Relaxed structures: Fm-3m PbTe(100) on P213 RuSi(110)

3 cells of PbTe(100) on 2 of RuSi(110), with [011] along [001]; the film is strained by +2.2% and −3.7% in the plane and +0.3% along its normal. The learned potential PET-MAD placed the film on the substrate, for up to three pairs of terminations. DFT then relaxed up to 6 Å on each side of the interface, with the rest of the substrate held and the rest of the film rigid, and the same atoms of each slab alone.

The interface (21 Pb, 56 Ru, 56 Si and 21 Te atoms), relaxed in r2SCAN+rVV10:
154
Lattice="4.7012 0 0 0 13.2969 0 0 0 57.6" pbc="T T F"
Si 2.843 3.233 6.808
Si 2.843 9.882 6.808
Ru 0.525 2.634 7.331
Ru 0.525 9.282 7.331
Si 1.895 0.644 7.48
Si 1.895 7.293 7.48
Ru 4.219 0.105 8.078
Ru 4.219 6.753 8.078
Ru 1.905 4.997 8.203
Ru 1.905 11.646 8.203
Si 4.315 4.452 8.745
Si 4.315 11.101 8.745
Ru 2.921 2.418 9.018
Ru 2.921 9.067 9.018
Si 0.439 1.733 9.546
Si 0.439 8.382 9.546
Si 2.789 6.608 9.995
Si 2.789 13.257 9.995
Si 1.956 3.952 10.587
Ru 0.545 5.855 10.59
Si 1.956 10.601 10.587
Ru 0.545 12.504 10.59
Ru 4.146 3.335 11.402
Ru 4.146 9.983 11.402
Ru 1.799 1.663 11.477
Ru 1.799 8.311 11.477
Si 4.288 1.078 12.249
Ru 2.915 5.785 12.249
Si 4.288 7.727 12.249
Ru 2.915 12.434 12.249
Si 0.413 4.986 12.833
Si 0.413 11.635 12.833
Si 2.763 3.324 13.327
Si 2.763 9.973 13.327
Si 1.938 0.584 13.911
Ru 0.565 2.526 13.911
Si 1.938 7.232 13.911
Ru 0.565 9.174 13.911
Ru 4.136 0 14.71
Ru 4.136 6.649 14.71
Ru 1.786 4.986 14.775
Ru 1.786 11.635 14.775
Ru 2.915 2.461 15.573
Si 4.288 4.403 15.573
Ru 2.915 9.109 15.573
Si 4.288 11.051 15.573
Si 0.413 1.662 16.157
Si 0.413 8.311 16.157
Si 2.763 0 16.652
Si 2.763 6.649 16.652
Si 1.938 3.908 17.235
Ru 0.565 5.85 17.235
Si 1.938 10.556 17.235
Ru 0.565 12.498 17.235
Ru 4.136 3.324 18.034
Ru 4.136 9.973 18.034
Ru 1.786 1.662 18.099
Ru 1.786 8.311 18.099
Si 4.288 1.078 18.898
Ru 2.915 5.785 18.898
Si 4.288 7.727 18.898
Ru 2.915 12.434 18.898
Si 0.413 4.986 19.481
Si 0.413 11.635 19.481
Si 2.763 3.324 19.976
Si 2.763 9.973 19.976
Si 1.938 0.584 20.56
Ru 0.565 2.526 20.56
Si 1.938 7.232 20.56
Ru 0.565 9.174 20.56
Ru 4.136 0 21.358
Ru 1.786 4.986 21.423
Ru 4.136 6.649 21.358
Ru 1.786 11.635 21.423
Ru 2.915 2.461 22.222
Si 4.288 4.403 22.222
Ru 2.915 9.109 22.222
Si 4.288 11.051 22.222
Si 0.413 1.662 22.805
Si 0.413 8.311 22.805
Si 2.763 0 23.3
Si 2.763 6.649 23.3
Si 1.938 3.908 23.884
Ru 0.565 5.85 23.884
Si 1.938 10.556 23.884
Ru 0.565 12.498 23.884
Ru 1.792 1.661 24.742
Ru 4.145 3.323 24.688
Ru 1.797 8.302 24.729
Ru 4.145 9.981 24.655
Ru 2.881 5.746 25.503
Si 4.301 7.68 25.523
Si 4.301 1.066 25.552
Ru 2.916 12.44 25.569
Si 0.44 5.033 26.139
Si 0.452 11.689 26.137
Si 2.782 3.31 26.647
Si 2.776 9.938 26.57
Ru 0.568 9.213 27.115
Ru 0.583 2.542 27.176
Si 1.939 7.198 27.232
Si 1.981 0.54 27.371
Ru 4.187 6.674 27.833
Ru 1.835 4.976 28.125
Ru 1.853 11.536 28.086
Ru 4.214 13.274 28.055
Si 4.267 10.966 28.546
Si 4.239 4.439 28.614
Ru 2.895 9.023 28.863
Ru 2.988 2.468 28.986
Si 0.46 1.716 29.322
Si 0.524 8.213 29.259
Te 1.751 10.58 30.747
Te 1.583 5.716 30.758
Pb 3.985 12.779 30.955
Te 1.805 1.641 31.468
Pb 3.59 8.013 31.539
Pb 3.903 3.888 31.684
Te 4.203 5.878 34.639
Pb 1.762 8.104 34.623
Te 4.202 10.306 34.566
Te 4.193 1.423 34.668
Pb 1.749 3.647 34.687
Pb 1.759 12.503 34.665
Pb 4.202 1.431 37.769
Te 1.851 3.647 37.769
Pb 4.202 5.863 37.769
Te 1.851 8.079 37.769
Pb 4.202 10.296 37.769
Te 1.851 12.512 37.769
Te 4.202 1.431 41.032
Pb 1.851 3.647 41.032
Te 4.202 5.863 41.032
Pb 1.851 8.079 41.032
Te 4.202 10.296 41.032
Pb 1.851 12.512 41.032
Pb 4.202 1.431 44.294
Te 1.851 3.647 44.294
Pb 4.202 5.863 44.294
Te 1.851 8.079 44.294
Pb 4.202 10.296 44.294
Te 1.851 12.512 44.294
Te 4.202 1.427 47.58
Te 4.202 5.86 47.58
Te 4.202 10.292 47.58
Pb 1.855 3.648 47.68
Pb 1.855 8.08 47.68
Pb 1.855 12.513 47.68
Pb 4.196 1.44 50.653
Pb 4.196 5.872 50.653
Pb 4.196 10.304 50.653
Te 1.845 3.65 50.809
Te 1.845 8.083 50.809
Te 1.845 12.515 50.809

The strained slab of Fm-3m PbTe(100) alone (21 Pb and 21 Te atoms), relaxed in r2SCAN+rVV10:
42
Lattice="4.7012 0 0 0 13.2969 0 0 0 33.6" pbc="T T F"
Te 1.82 3.668 7.024
Te 1.82 8.1 7.024
Te 1.82 12.532 7.024
Pb 4.168 1.455 7.179
Pb 4.168 5.888 7.179
Pb 4.168 10.32 7.179
Pb 1.827 3.666 10.156
Pb 1.827 8.099 10.156
Pb 1.827 12.531 10.156
Te 4.176 1.446 10.254
Te 4.176 5.878 10.254
Te 4.176 10.31 10.254
Pb 4.175 1.448 13.537
Te 1.824 3.664 13.537
Pb 4.175 5.881 13.537
Te 1.824 8.097 13.537
Pb 4.175 10.313 13.537
Te 1.824 12.529 13.537
Te 4.175 1.448 16.799
Pb 1.824 3.664 16.799
Te 4.175 5.881 16.799
Pb 1.824 8.097 16.799
Te 4.175 10.313 16.799
Pb 1.824 12.529 16.799
Pb 4.175 1.448 20.061
Te 1.824 3.664 20.061
Pb 4.175 5.881 20.061
Te 1.824 8.097 20.061
Pb 4.175 10.313 20.061
Te 1.824 12.529 20.061
Te 4.175 1.445 23.347
Te 4.175 5.877 23.347
Te 4.175 10.309 23.347
Pb 1.828 3.666 23.448
Pb 1.828 8.098 23.448
Pb 1.828 12.53 23.448
Pb 4.169 1.457 26.421
Pb 4.169 5.889 26.421
Pb 4.169 10.322 26.421
Te 1.819 3.668 26.576
Te 1.819 8.1 26.576
Te 1.819 12.532 26.576
